Relaxed structures from a DFT study of an adlayer of MoCp on Si-terminated Mo3Si(110)

They can include metastable forms and reference structures, such as a clean host or a free molecule. Learned potentials proposed many of the starting structures, and made any amorphous part.

A slab (C35H35Mo79Si36), relaxed in rev-vdW-DF2 with the first 48 atoms held:
185
Lattice="14.6733 0 0 -4.8911 13.8341 0 0 0 27.5" pbc="T T F"
Si 7.337 0 6
Si 3.261 1.153 6
Si -0.815 2.306 6
Si 9.782 3.459 6
Si 5.706 4.611 6
Si 1.63 5.764 6
Si -2.446 6.917 6
Si 8.152 8.07 6
Si 4.076 9.223 6
Si 0 10.376 6
Si -4.076 11.528 6
Si 6.522 12.681 6
Mo 0.815 0.288 6.865
Mo 9.782 0.865 6.865
Mo 7.337 2.594 6.865
Mo 1.63 3.17 6.865
Mo -0.815 4.9 6.865
Mo 8.152 5.476 6.865
Mo 5.706 7.205 6.865
Mo 0 7.782 6.865
Mo -2.446 9.511 6.865
Mo 6.521 10.087 6.865
Mo 4.076 11.817 6.865
Mo -1.63 12.393 6.865
Mo 5.299 0.576 7.729
Mo 12.635 0.576 7.729
Mo 4.484 2.882 7.729
Mo 11.82 2.882 7.729
Mo 3.668 5.188 7.729
Mo 11.005 5.188 7.729
Mo 2.853 7.493 7.729
Mo 10.19 7.493 7.729
Mo 2.038 9.799 7.729
Mo 9.375 9.799 7.729
Mo 1.223 12.105 7.729
Mo 8.559 12.105 7.729
Mo 8.152 0.288 8.594
Mo 2.446 0.865 8.594
Mo 0 2.594 8.594
Mo 8.967 3.17 8.594
Mo 6.522 4.9 8.594
Mo 0.815 5.476 8.594
Mo -1.63 7.205 8.594
Mo 7.337 7.782 8.594
Mo 4.891 9.511 8.594
Mo -0.815 10.087 8.594
Mo -3.261 11.817 8.594
Mo 5.706 12.393 8.594
Si 10.561 1.14 9.434
Si 6.517 2.314 9.435
Si 2.435 3.459 9.445
Si 13.011 4.616 9.427
Si 8.977 5.773 9.45
Si 4.905 6.894 9.424
Si 11.418 9.201 9.425
Si 3.238 11.526 9.421
Si 9.774 13.831 9.431
Si 0.788 8.068 9.466
Si 7.325 10.375 9.452
Si -0.847 12.671 9.46
Mo 12.965 1.997 10.242
Mo 4.789 4.277 10.328
Mo 2.506 6.095 10.333
Mo 9.022 8.391 10.337
Mo 3.231 8.92 10.274
Mo 9.729 11.221 10.286
Mo 1.543 13.531 10.258
Mo 4.108 1.452 10.376
Mo 10.635 3.739 10.38
Mo 11.332 6.588 10.405
Mo 0.845 10.671 10.404
Mo 7.375 12.982 10.387
Mo 1.201 1.732 11.144
Mo 0.38 4.032 11.124
Mo 7.741 4.032 11.116
Mo -0.442 6.305 11.145
Mo 6.098 8.62 11.107
Mo -2.076 10.924 11.114
Mo 5.264 10.941 11.108
Mo 4.443 13.227 11.117
Mo 8.54 1.748 11.175
Mo 6.915 6.328 11.162
Mo -1.287 8.624 11.171
Mo -2.886 13.278 11.15
Mo 4.12 6.686 12.043
Mo 2.513 11.273 12.022
Mo 9.048 13.563 12.015
Mo 11.339 1.335 12.076
Mo 5.765 2.06 12.132
Mo 12.294 4.348 12.127
Mo 1.606 8.397 12.057
Mo 10.627 8.946 12.053
Mo 8.113 10.704 12.095
Mo -0.015 12.909 12.092
Mo 3.102 3.728 12.203
Mo 9.663 5.968 12.17
Si 13.754 2.3 12.634
Si 5.654 4.608 12.722
Si 1.599 5.83 12.734
Si 8.119 8.181 12.735
Si 4.043 9.243 12.748
Si 10.556 11.497 12.732
Si 2.438 13.821 12.669
Si 3.304 1.076 12.861
Si 9.839 3.333 12.919
Si 12.24 6.853 12.9
Si -0.147 10.335 12.873
Si 6.375 12.617 12.864
Mo -0.065 7.676 13.741
Mo 6.276 9.861 13.731
Mo -1.95 12.24 13.725
Mo 9.533 0.799 13.877
Mo 4.488 2.98 14.225
Mo 12.028 2.604 14.415
Mo 10.911 5.108 14.397
H 8.107 6.32 14.561
H 0.073 1.097 14.753
H 1.697 13.772 14.93
H 7.381 2.483 15.09
C 7.596 0.269 15.174
H 0.061 3.76 15.164
C 8.939 6.088 15.221
H 10.191 7.948 15.249
H 2.557 7.87 15.306
C 7.985 1.63 15.39
C 14.02 1.642 15.351
H 3.547 5.7 15.364
H 10.125 12.544 15.417
H 2.083 0.769 15.451
H 1.247 5.506 15.523
C 1.498 7.735 15.507
C -3.47 12.467 15.536
C -0.633 3.052 15.607
C 0.799 6.49 15.585
C 10.012 6.94 15.618
H 3.769 12.182 15.562
C 3.772 13.264 15.615
C -2.555 13.553 15.558
H 5.176 7.717 15.682
H 7.842 8.071 15.736
C 5.692 8.675 15.701
C 0.56 8.773 15.73
C 7.103 8.86 15.698
H 0.82 9.827 15.725
C 7.373 10.258 15.744
C -2.731 11.261 15.746
H 8.398 4.024 15.844
C 3.864 4.74 15.76
C -0.569 6.769 15.848
C 5.079 9.964 15.774
H 4.009 10.148 15.827
H -3.154 10.26 15.777
H 8.357 10.72 15.766
C 6.118 10.937 15.796
H 5.991 12.009 15.837
C -1.242 13.027 15.797
C 9.093 4.851 15.906
H 6.085 5.009 15.942
H -1.356 6.028 15.915
C -0.727 8.187 15.942
C -1.363 11.616 15.922
H -0.331 13.608 15.903
H 12.636 0.036 16.019
C 12.918 1.085 16.04
C 9.252 1.622 16.032
H 1.947 3.586 15.967
C 5.214 4.364 16.035
C 3.027 3.633 16.052
H -1.653 8.714 16.145
C 9.681 0.267 16.155
H -0.557 10.937 16.159
H 9.788 2.492 16.375
C 3.854 2.567 16.512
C 5.202 3.023 16.51
C 12.989 3.344 16.513
C 10.818 6.227 16.547
H 5.7 13.774 16.645
C 10.25 4.937 16.727
C 12.282 2.137 16.77
H 6.062 2.453 16.849
H 3.511 1.61 16.887
H 12.805 4.306 16.974
H 11.687 6.621 17.067
H 10.602 4.18 17.42
H 11.464 2.015 17.474

A slab (C35H35Mo79Si36), relaxed in rev-vdW-DF2 with the first 48 atoms held:
185
Lattice="14.6733 0 0 -4.8911 13.8341 0 0 0 27.5" pbc="T T F"
Si 7.337 0 6
Si 3.261 1.153 6
Si -0.815 2.306 6
Si 9.782 3.459 6
Si 5.706 4.611 6
Si 1.63 5.764 6
Si -2.446 6.917 6
Si 8.152 8.07 6
Si 4.076 9.223 6
Si 0 10.376 6
Si -4.076 11.528 6
Si 6.522 12.681 6
Mo 0.815 0.288 6.865
Mo 9.782 0.865 6.865
Mo 7.337 2.594 6.865
Mo 1.63 3.17 6.865
Mo -0.815 4.9 6.865
Mo 8.152 5.476 6.865
Mo 5.706 7.205 6.865
Mo 0 7.782 6.865
Mo -2.446 9.511 6.865
Mo 6.521 10.087 6.865
Mo 4.076 11.817 6.865
Mo -1.63 12.393 6.865
Mo 5.299 0.576 7.729
Mo 12.635 0.576 7.729
Mo 4.484 2.882 7.729
Mo 11.82 2.882 7.729
Mo 3.668 5.188 7.729
Mo 11.005 5.188 7.729
Mo 2.853 7.493 7.729
Mo 10.19 7.493 7.729
Mo 2.038 9.799 7.729
Mo 9.375 9.799 7.729
Mo 1.223 12.105 7.729
Mo 8.559 12.105 7.729
Mo 8.152 0.288 8.594
Mo 2.446 0.865 8.594
Mo 0 2.594 8.594
Mo 8.967 3.17 8.594
Mo 6.522 4.9 8.594
Mo 0.815 5.476 8.594
Mo -1.63 7.205 8.594
Mo 7.337 7.782 8.594
Mo 4.891 9.511 8.594
Mo -0.815 10.087 8.594
Mo -3.261 11.817 8.594
Mo 5.706 12.393 8.594
Si 10.562 1.137 9.433
Si 6.518 2.316 9.435
Si 2.435 3.459 9.443
Si 13.01 4.614 9.427
Si 8.975 5.771 9.45
Si 4.904 6.895 9.424
Si 11.416 9.204 9.426
Si 3.24 11.522 9.418
Si 9.775 13.827 9.433
Si 0.79 8.069 9.467
Si 7.331 10.376 9.456
Si -0.852 12.671 9.457
Mo 12.967 1.99 10.24
Mo 1.548 13.532 10.246
Mo 4.79 4.28 10.325
Mo 2.504 6.098 10.333
Mo 9.022 8.393 10.341
Mo 3.228 8.916 10.282
Mo 9.737 11.226 10.304
Mo 4.11 1.456 10.373
Mo 10.636 3.734 10.379
Mo 11.326 6.586 10.402
Mo 0.846 10.67 10.399
Mo 7.376 12.976 10.392
Mo 1.202 1.731 11.142
Mo 0.383 4.033 11.124
Mo 7.743 4.03 11.117
Mo -0.449 6.302 11.139
Mo 6.099 8.616 11.108
Mo -2.077 10.924 11.125
Mo 5.266 10.934 11.11
Mo 4.441 13.219 11.111
Mo 8.54 1.744 11.171
Mo 6.917 6.327 11.162
Mo -1.29 8.622 11.161
Mo -2.886 13.279 11.16
Mo 4.117 6.687 12.045
Mo 2.511 11.27 12.017
Mo 9.053 13.561 12.022
Mo 11.339 1.326 12.067
Mo 5.762 2.063 12.14
Mo 12.293 4.335 12.127
Mo 1.6 8.397 12.073
Mo 10.627 8.953 12.06
Mo 8.113 10.702 12.106
Mo -0.002 12.915 12.066
Mo 3.097 3.739 12.197
Mo 9.663 5.959 12.171
Si 13.763 2.305 12.629
Si 5.657 4.612 12.718
Si 1.594 5.841 12.733
Si 8.125 8.173 12.736
Si 2.435 13.824 12.658
Si 4.04 9.243 12.756
Si 10.57 11.509 12.777
Si 3.303 1.096 12.85
Si 9.836 3.306 12.915
Si 12.214 6.845 12.886
Si -0.136 10.317 12.868
Si 6.36 12.608 12.873
Mo -0.116 7.639 13.735
Mo 6.286 9.83 13.736
Mo -1.864 12.238 13.714
Mo 9.535 0.737 13.873
Mo 4.468 3.009 14.223
Mo 12.038 2.518 14.405
Mo 10.924 5.031 14.394
H 8.156 6.29 14.555
H 0.07 0.986 14.709
H 1.729 13.575 14.909
C 7.614 0.107 15.159
H 7.313 2.312 15.158
H 0.084 3.629 15.241
C 8.967 6.008 15.222
C 14.02 1.514 15.325
C 7.951 1.473 15.425
H 1.439 5.58 15.416
H 3.668 5.779 15.356
H 10.257 7.835 15.371
C 0.807 6.45 15.531
H 3.862 12.05 15.456
H 4.572 0.245 15.563
H 1.898 0.59 15.551
C -0.626 2.911 15.64
H -1.247 5.564 15.616
H 5.213 7.63 15.633
C 1.258 7.802 15.631
H 2.286 8.145 15.553
C 3.824 13.128 15.56
C -1.059 13.288 15.636
C -2.481 13.47 15.613
H 8.376 3.919 15.702
C -0.606 6.437 15.69
C 10.052 6.812 15.683
H 7.88 7.984 15.668
C 5.73 8.585 15.676
C 7.141 8.772 15.658
C 7.412 10.168 15.743
C -3.087 12.19 15.742
C 9.081 4.73 15.837
C 3.927 4.801 15.755
C 5.119 9.871 15.803
H 8.395 10.629 15.759
C 6.157 10.843 15.838
C -2.05 11.214 15.821
H 0.202 11.481 15.816
C -0.796 11.906 15.769
H -4.155 11.994 15.789
H 1.949 3.751 15.944
C -1.034 7.782 15.91
C 0.117 8.615 15.875
H -2.2 10.144 15.915
H 4.051 10.054 15.884
H 6.034 11.912 15.922
H 7.733 13.724 15.908
C 12.909 0.936 15.981
C 3.028 3.742 16.037
C 5.251 4.35 16.047
H 6.158 4.945 15.966
H 0.136 9.68 16.048
C 9.702 0.149 16.128
C 9.221 1.49 16.054
H -2.058 8.103 16.069
H 9.729 2.367 16.421
C 3.786 2.632 16.507
C 5.158 3.012 16.522
C 12.99 3.171 16.549
C 10.825 6.029 16.585
H 5.733 13.675 16.605
C 12.272 1.961 16.748
C 10.224 4.746 16.683
H 3.378 1.7 16.88
H 5.981 2.396 16.874
H 12.803 4.118 17.044
H 11.708 6.356 17.127
H 10.549 3.95 17.344
H 11.449 1.817 17.441

A slab (C35H35Mo79Si36), relaxed in rev-vdW-DF2 with the first 48 atoms held:
185
Lattice="14.6733 0 0 -4.8911 13.8341 0 0 0 27.5" pbc="T T F"
Si 7.337 0 6
Si 3.261 1.153 6
Si -0.815 2.306 6
Si 9.782 3.459 6
Si 5.706 4.611 6
Si 1.63 5.764 6
Si -2.446 6.917 6
Si 8.152 8.07 6
Si 4.076 9.223 6
Si 0 10.376 6
Si -4.076 11.528 6
Si 6.522 12.681 6
Mo 0.815 0.288 6.865
Mo 9.782 0.865 6.865
Mo 7.337 2.594 6.865
Mo 1.63 3.17 6.865
Mo -0.815 4.9 6.865
Mo 8.152 5.476 6.865
Mo 5.706 7.205 6.865
Mo 0 7.782 6.865
Mo -2.446 9.511 6.865
Mo 6.521 10.087 6.865
Mo 4.076 11.817 6.865
Mo -1.63 12.393 6.865
Mo 5.299 0.576 7.729
Mo 12.635 0.576 7.729
Mo 4.484 2.882 7.729
Mo 11.82 2.882 7.729
Mo 3.668 5.188 7.729
Mo 11.005 5.188 7.729
Mo 2.853 7.493 7.729
Mo 10.19 7.493 7.729
Mo 2.038 9.799 7.729
Mo 9.375 9.799 7.729
Mo 1.223 12.105 7.729
Mo 8.559 12.105 7.729
Mo 8.152 0.288 8.594
Mo 2.446 0.865 8.594
Mo 0 2.594 8.594
Mo 8.967 3.17 8.594
Mo 6.522 4.9 8.594
Mo 0.815 5.476 8.594
Mo -1.63 7.205 8.594
Mo 7.337 7.782 8.594
Mo 4.891 9.511 8.594
Mo -0.815 10.087 8.594
Mo -3.261 11.817 8.594
Mo 5.706 12.393 8.594
Si 10.56 1.136 9.433
Si 6.517 2.316 9.436
Si 2.436 3.458 9.443
Si 13.009 4.615 9.425
Si 4.904 6.894 9.423
Si 11.418 9.201 9.424
Si 3.239 11.525 9.422
Si 9.772 13.829 9.432
Si 8.978 5.771 9.451
Si 0.788 8.068 9.468
Si 7.324 10.374 9.456
Si -0.848 12.672 9.459
Mo 12.962 1.992 10.237
Mo 4.79 4.277 10.329
Mo 2.503 6.095 10.331
Mo 9.025 8.393 10.335
Mo 3.23 8.922 10.279
Mo 9.727 11.224 10.289
Mo 1.542 13.534 10.255
Mo 4.107 1.454 10.377
Mo 10.635 3.734 10.383
Mo 11.332 6.585 10.409
Mo 0.846 10.672 10.405
Mo 7.373 12.98 10.397
Mo 1.202 1.733 11.14
Mo 0.38 4.035 11.116
Mo 7.745 4.031 11.119
Mo -0.449 6.308 11.145
Mo 6.091 8.614 11.109
Mo -2.079 10.924 11.112
Mo 5.266 10.94 11.117
Mo 4.439 13.222 11.112
Mo 8.541 1.749 11.164
Mo 6.916 6.321 11.163
Mo -1.289 8.625 11.172
Mo -2.886 13.278 11.15
Mo 4.113 6.684 12.039
Mo 2.51 11.274 12.028
Mo 9.051 13.569 12.022
Mo 11.339 1.334 12.07
Mo 5.76 2.07 12.139
Mo 12.298 4.342 12.122
Mo 1.602 8.397 12.061
Mo 10.633 8.945 12.053
Mo 8.108 10.697 12.102
Mo -0.01 12.911 12.089
Mo 3.093 3.731 12.201
Mo 9.681 5.962 12.18
Si 13.773 2.308 12.622
Si 7.322 0.004 12.658
Si 5.647 4.615 12.724
Si 1.589 5.829 12.728
Si 8.108 8.152 12.703
Si 10.55 11.498 12.736
Si 4.048 9.244 12.759
Si 3.298 1.077 12.864
Si 9.843 3.315 12.934
Si 12.243 6.851 12.913
Si -0.152 10.333 12.87
Si 6.361 12.617 12.886
Mo 6.294 9.863 13.742
Mo -1.942 12.229 13.711
Mo -0.076 7.702 13.752
Mo 9.522 0.726 13.865
Mo 4.467 2.986 14.221
Mo 12.07 2.556 14.407
Mo 10.985 5.044 14.414
H 0.465 2.744 14.751
H 9.033 7.332 14.833
H 14.067 0.261 14.939
H 6.524 0.41 14.949
H 3.269 12.083 15.081
C 7.578 0.41 15.219
H 8.054 4.84 15.171
H 2.587 7.594 15.199
C -0.433 2.474 15.308
C 9.474 6.552 15.437
H 6.935 7.343 15.404
C 3.535 13.098 15.37
H 1.943 0.657 15.492
C 13.716 1.146 15.466
H 0.999 5.415 15.509
H 3.587 5.701 15.454
C 1.537 7.599 15.465
C 6.683 8.389 15.544
H 10.179 12.277 15.499
C 8.968 5.233 15.61
C 0.69 6.451 15.594
H 8.684 9.432 15.594
C -3.411 12.305 15.572
C -2.595 13.468 15.58
C 8.296 1.554 15.673
H 7.919 2.572 15.672
H 4.459 8.313 15.734
C 0.755 8.754 15.701
C 5.371 8.9 15.716
C 7.601 9.487 15.658
H 1.136 9.771 15.666
H -2.913 10.136 15.725
C -2.566 11.166 15.726
C 3.88 4.721 15.814
C -1.233 13.049 15.765
H -0.367 13.699 15.838
C -0.614 6.914 15.913
C 5.46 10.307 15.921
C 6.844 10.665 15.885
C -1.224 11.632 15.863
H 1.934 3.625 16
H 6.102 4.93 16.012
H -1.491 6.295 16.049
C -0.583 8.335 15.98
H -0.344 11.027 16.038
H 7.265 11.659 16.011
C 4.756 13.537 15.954
C 3.016 3.629 16.072
C 5.219 4.3 16.073
C 10.698 6.664 16.144
H 4.623 10.958 16.135
C 9.557 1.109 16.165
C 13.484 3.34 16.157
H 11.314 7.557 16.201
H -1.415 8.974 16.245
H 5.59 12.907 16.234
H -0.974 4.385 16.337
C 12.644 1.205 16.377
C 3.815 2.525 16.491
C 5.177 2.944 16.5
C 9.875 4.538 16.466
H 12.054 0.358 16.71
H 10.283 1.718 16.674
H 3.443 1.57 16.842
H 6.023 2.339 16.813
C 12.495 2.552 16.81
C 10.945 5.417 16.785
H 9.731 3.54 16.856
H 11.782 5.193 17.441
H 11.799 2.904 17.567

A slab (C35H35Mo79Si36), relaxed in rev-vdW-DF2 with the first 48 atoms held:
185
Lattice="14.6733 0 0 -4.8911 13.8341 0 0 0 27.5" pbc="T T F"
Si 7.337 0 6
Si 3.261 1.153 6
Si -0.815 2.306 6
Si 9.782 3.459 6
Si 5.706 4.611 6
Si 1.63 5.764 6
Si -2.446 6.917 6
Si 8.152 8.07 6
Si 4.076 9.223 6
Si 0 10.376 6
Si -4.076 11.528 6
Si 6.522 12.681 6
Mo 0.815 0.288 6.865
Mo 9.782 0.865 6.865
Mo 7.337 2.594 6.865
Mo 1.63 3.17 6.865
Mo -0.815 4.9 6.865
Mo 8.152 5.476 6.865
Mo 5.706 7.205 6.865
Mo 0 7.782 6.865
Mo -2.446 9.511 6.865
Mo 6.521 10.087 6.865
Mo 4.076 11.817 6.865
Mo -1.63 12.393 6.865
Mo 5.299 0.576 7.729
Mo 12.635 0.576 7.729
Mo 4.484 2.882 7.729
Mo 11.82 2.882 7.729
Mo 3.668 5.188 7.729
Mo 11.005 5.188 7.729
Mo 2.853 7.493 7.729
Mo 10.19 7.493 7.729
Mo 2.038 9.799 7.729
Mo 9.375 9.799 7.729
Mo 1.223 12.105 7.729
Mo 8.559 12.105 7.729
Mo 8.152 0.288 8.594
Mo 2.446 0.865 8.594
Mo 0 2.594 8.594
Mo 8.967 3.17 8.594
Mo 6.522 4.9 8.594
Mo 0.815 5.476 8.594
Mo -1.63 7.205 8.594
Mo 7.337 7.782 8.594
Mo 4.891 9.511 8.594
Mo -0.815 10.087 8.594
Mo -3.261 11.817 8.594
Mo 5.706 12.393 8.594
Si 10.561 1.137 9.433
Si 6.517 2.316 9.435
Si 2.436 3.458 9.443
Si 13.009 4.615 9.425
Si 4.904 6.894 9.423
Si 11.418 9.201 9.424
Si 3.239 11.526 9.422
Si 9.772 13.829 9.432
Si 8.978 5.772 9.451
Si 0.788 8.069 9.468
Si 7.324 10.374 9.456
Si -0.848 12.672 9.459
Mo 12.962 1.993 10.238
Mo 4.789 4.277 10.328
Mo 2.503 6.095 10.33
Mo 9.025 8.392 10.335
Mo 3.23 8.922 10.278
Mo 9.728 11.224 10.289
Mo 1.542 13.535 10.255
Mo 4.107 1.454 10.377
Mo 10.634 3.734 10.384
Mo 11.332 6.585 10.409
Mo 0.847 10.672 10.405
Mo 7.373 12.98 10.396
Mo 1.202 1.732 11.141
Mo 0.379 4.035 11.116
Mo 7.745 4.032 11.118
Mo -0.449 6.307 11.144
Mo 6.091 8.615 11.109
Mo -2.078 10.924 11.113
Mo 5.265 10.941 11.116
Mo 4.44 13.224 11.112
Mo 8.54 1.75 11.164
Mo 6.916 6.322 11.164
Mo -1.289 8.625 11.172
Mo -2.886 13.278 11.15
Mo 4.113 6.684 12.037
Mo 2.51 11.274 12.029
Mo 9.051 13.568 12.022
Mo 11.339 1.334 12.072
Mo 5.759 2.071 12.138
Mo 12.297 4.343 12.123
Mo 1.602 8.397 12.06
Mo 10.634 8.946 12.053
Mo 8.111 10.697 12.099
Mo -0.009 12.912 12.089
Mo 3.092 3.732 12.2
Mo 9.68 5.962 12.181
Si 13.771 2.307 12.623
Si 7.323 0.001 12.657
Si 5.647 4.615 12.722
Si 1.588 5.828 12.727
Si 8.107 8.152 12.705
Si 10.551 11.5 12.739
Si 4.048 9.242 12.758
Si 3.299 1.078 12.863
Si 9.842 3.319 12.937
Si 12.245 6.853 12.912
Si -0.151 10.334 12.869
Si 6.36 12.618 12.884
Mo 6.291 9.88 13.738
Mo -1.939 12.228 13.713
Mo -0.069 7.697 13.753
Mo 9.514 0.745 13.867
Mo 4.465 2.992 14.22
Mo 12.068 2.562 14.408
Mo 10.987 5.055 14.415
H 0.466 2.707 14.746
H 9.064 7.374 14.845
H 14.03 0.241 14.945
H 6.508 0.498 14.933
H 3.206 12.139 15.122
C 7.559 0.48 15.214
H 8.053 4.897 15.199
H 2.6 7.61 15.194
C -0.436 2.453 15.305
H 3.489 5.682 15.43
C 9.5 6.588 15.446
H 6.978 7.396 15.442
C 3.492 13.154 15.392
H 1.968 0.666 15.5
C 13.694 1.133 15.469
H 1.025 5.418 15.513
C 1.549 7.606 15.462
H 10.191 12.295 15.513
H 7.937 2.642 15.631
C 8.977 5.277 15.628
C 0.71 6.453 15.594
C 6.704 8.44 15.561
H 8.685 9.521 15.596
C -3.398 12.316 15.582
C -2.576 13.474 15.585
C 8.295 1.617 15.652
H 4.482 8.321 15.745
C 0.76 8.756 15.699
C 5.382 8.927 15.722
C 7.6 9.557 15.659
H 1.137 9.775 15.662
H -2.913 10.144 15.736
C -2.56 11.172 15.732
C 3.826 4.72 15.798
C -1.215 13.046 15.763
H -0.344 13.691 15.83
C -0.596 6.908 15.916
C 5.442 10.339 15.904
C 6.819 10.723 15.867
C -1.215 11.63 15.862
H 1.928 3.55 16.026
C 5.184 4.358 16.042
H 6.039 5.023 15.96
C -0.574 8.33 15.982
H -0.338 11.019 16.034
H 7.219 11.728 15.976
C 4.717 13.58 15.976
C 3.01 3.598 16.083
H -1.468 6.283 16.054
C 10.731 6.685 16.142
H 4.59 10.977 16.098
C 9.544 1.157 16.16
C -1.177 3.333 16.151
H 11.359 7.57 16.19
H -1.409 8.965 16.247
H -0.947 4.377 16.324
H 5.537 12.939 16.275
C 12.627 1.213 16.385
C 3.859 2.532 16.503
C 5.203 3.006 16.487
C 9.882 4.572 16.478
H 12.027 0.376 16.724
H 10.279 1.761 16.665
H 6.077 2.441 16.798
C 12.499 2.563 16.812
C 10.967 5.436 16.784
H 3.531 1.565 16.866
H 9.727 3.577 16.874
H 11.806 5.203 17.433
H 11.81 2.929 17.568

A slab (C40H40Mo80Si36), relaxed in rev-vdW-DF2 with the first 48 atoms held:
196
Lattice="14.6733 0 0 -4.8911 13.8341 0 0 0 27.5" pbc="T T F"
Si 7.337 0 6
Si 3.261 1.153 6
Si -0.815 2.306 6
Si 9.782 3.459 6
Si 5.706 4.611 6
Si 1.63 5.764 6
Si -2.446 6.917 6
Si 8.152 8.07 6
Si 4.076 9.223 6
Si 0 10.376 6
Si -4.076 11.528 6
Si 6.522 12.681 6
Mo 0.815 0.288 6.865
Mo 9.782 0.865 6.865
Mo 7.337 2.594 6.865
Mo 1.63 3.17 6.865
Mo -0.815 4.9 6.865
Mo 8.152 5.476 6.865
Mo 5.706 7.205 6.865
Mo 0 7.782 6.865
Mo -2.446 9.511 6.865
Mo 6.521 10.087 6.865
Mo 4.076 11.817 6.865
Mo -1.63 12.393 6.865
Mo 5.299 0.576 7.729
Mo 12.635 0.576 7.729
Mo 4.484 2.882 7.729
Mo 11.82 2.882 7.729
Mo 3.668 5.188 7.729
Mo 11.005 5.188 7.729
Mo 2.853 7.493 7.729
Mo 10.19 7.493 7.729
Mo 2.038 9.799 7.729
Mo 9.375 9.799 7.729
Mo 1.223 12.105 7.729
Mo 8.559 12.105 7.729
Mo 8.152 0.288 8.594
Mo 2.446 0.865 8.594
Mo 0 2.594 8.594
Mo 8.967 3.17 8.594
Mo 6.522 4.9 8.594
Mo 0.815 5.476 8.594
Mo -1.63 7.205 8.594
Mo 7.337 7.782 8.594
Mo 4.891 9.511 8.594
Mo -0.815 10.087 8.594
Mo -3.261 11.817 8.594
Mo 5.706 12.393 8.594
Si -0.004 0.021 9.418
Si 6.532 2.297 9.441
Si 2.406 3.437 9.445
Si -1.621 4.605 9.44
Si 8.964 5.764 9.444
Si 4.871 6.931 9.429
Si 0.828 8.076 9.45
Si -3.247 9.202 9.418
Si 3.252 11.511 9.436
Si -0.835 12.676 9.422
Si 10.604 1.163 9.451
Si 7.304 10.368 9.46
Mo 4.842 4.292 10.239
Mo 9.732 11.228 10.247
Mo 10.646 3.773 10.334
Mo 11.329 6.587 10.328
Mo 9.03 8.396 10.33
Mo 7.398 12.983 10.321
Mo 1.559 13.515 10.275
Mo 4.135 1.467 10.374
Mo 12.968 2.009 10.393
Mo 2.51 6.043 10.362
Mo 3.178 8.906 10.399
Mo 0.866 10.698 10.358
Mo -0.394 6.332 11.132
Mo 6.922 6.348 11.118
Mo -1.221 8.624 11.15
Mo -2.038 10.904 11.107
Mo -2.88 13.249 11.125
Mo 4.458 13.252 11.13
Mo 1.181 1.693 11.161
Mo 8.556 1.729 11.165
Mo 0.405 4.047 11.209
Mo 7.746 4.037 11.16
Mo 6.078 8.631 11.15
Mo 5.227 10.947 11.162
Mo 10.656 8.959 12.01
Mo -0.18 12.966 12.04
Mo 8.995 13.573 12.031
Mo 5.81 2.031 12.057
Mo 3.244 3.671 12.069
Mo 12.319 4.37 12.14
Mo 4.169 6.648 12.114
Mo 8.157 10.662 12.052
Mo 2.459 11.276 12.143
Mo 11.293 1.405 12.156
Mo 9.645 6.064 12.176
Mo 1.51 8.265 12.157
Si 5.665 4.604 12.618
Si 12.207 6.885 12.748
Si -4.09 11.582 12.654
Si 6.549 12.589 12.715
Si 2.372 13.793 12.682
Si 3.183 1.12 12.822
Si 9.816 3.542 12.789
Si 8.11 8.155 12.765
Si 0.014 10.487 12.837
Si -0.838 2.395 12.869
Si 1.731 5.619 12.873
Si 4.049 9.139 12.881
Mo 6.319 10.11 13.721
Mo 1.667 2.889 13.902
Mo -1.874 11.829 13.952
H 9.904 0.389 14.34
Mo 11.671 2.798 14.362
Mo 4.038 4.966 14.411
Mo 10.969 5.391 14.357
Mo 2.674 7.337 14.385
H -0.257 8.162 14.367
Mo 0.844 12.841 14.375
H 7.115 4.324 14.639
H 10.149 10.23 14.736
H -2.146 8.954 14.806
H 6.342 6.856 15.033
H 14.33 0.895 15.099
C 10.467 0.951 15.081
C 0.537 7.994 15.091
H 10.217 8.273 15.062
C -3.59 10.63 15.122
H 7.576 13.789 15.091
C 6.246 4.637 15.22
C -2.346 9.942 15.208
H 1.536 9.975 15.234
H 2.266 0.301 15.353
H 7.111 1.493 15.367
C 0.433 1.584 15.411
H 3.766 13.107 15.372
C 11.809 0.714 15.504
C 5.893 5.989 15.508
H 8.289 6.463 15.468
C 1.801 1.256 15.565
H 0.251 5.83 15.557
C 10.339 7.341 15.597
C 1.464 8.951 15.589
H 3.999 10.643 15.597
C 6.082 11.449 15.646
H 5.921 12.517 15.647
C 0.811 6.747 15.726
C 5.064 10.464 15.679
C 7.348 10.787 15.724
C 6.833 0.523 15.767
C 9.973 2.06 15.83
H 8.975 2.48 15.76
C 0.26 2.961 15.796
H -0.671 3.525 15.774
C 9.319 6.38 15.787
H 5.155 8.255 15.834
C 5.689 9.191 15.799
C 7.099 9.387 15.83
H 8.319 11.273 15.752
C -3.449 11.889 15.77
C 2.76 13.185 15.762
H 5.408 2.713 15.943
H -4.23 12.637 15.877
C 2.477 2.407 16.044
C 5.373 3.794 15.961
H 7.854 8.616 15.956
C -1.453 10.753 15.97
C 1.522 3.457 16.194
C 11.546 6.837 16.162
H -2.166 7.341 16.204
H 3.522 2.442 16.299
H -0.461 10.447 16.277
C -2.136 11.961 16.301
C 5.599 0.184 16.399
C 2.042 12.147 16.405
C 12.132 1.657 16.508
C 9.883 5.276 16.482
C 4.849 5.974 16.471
C 2.301 8.308 16.545
H 4.758 0.846 16.587
H 1.724 4.455 16.555
C 1.891 6.948 16.631
H 2.416 11.159 16.644
C 11.003 2.484 16.711
C 4.512 4.624 16.742
C 11.262 5.561 16.719
H 9.321 4.411 16.816
C 0.786 12.659 16.808
H -1.76 12.788 16.894
H 13.07 1.722 17.05
H 4.431 6.84 16.966
H 3.098 8.775 17.119
H 11.983 4.95 17.25
H 2.308 6.208 17.306
H 0.063 12.128 17.413
H 10.924 3.246 17.474
H 3.782 4.286 17.473
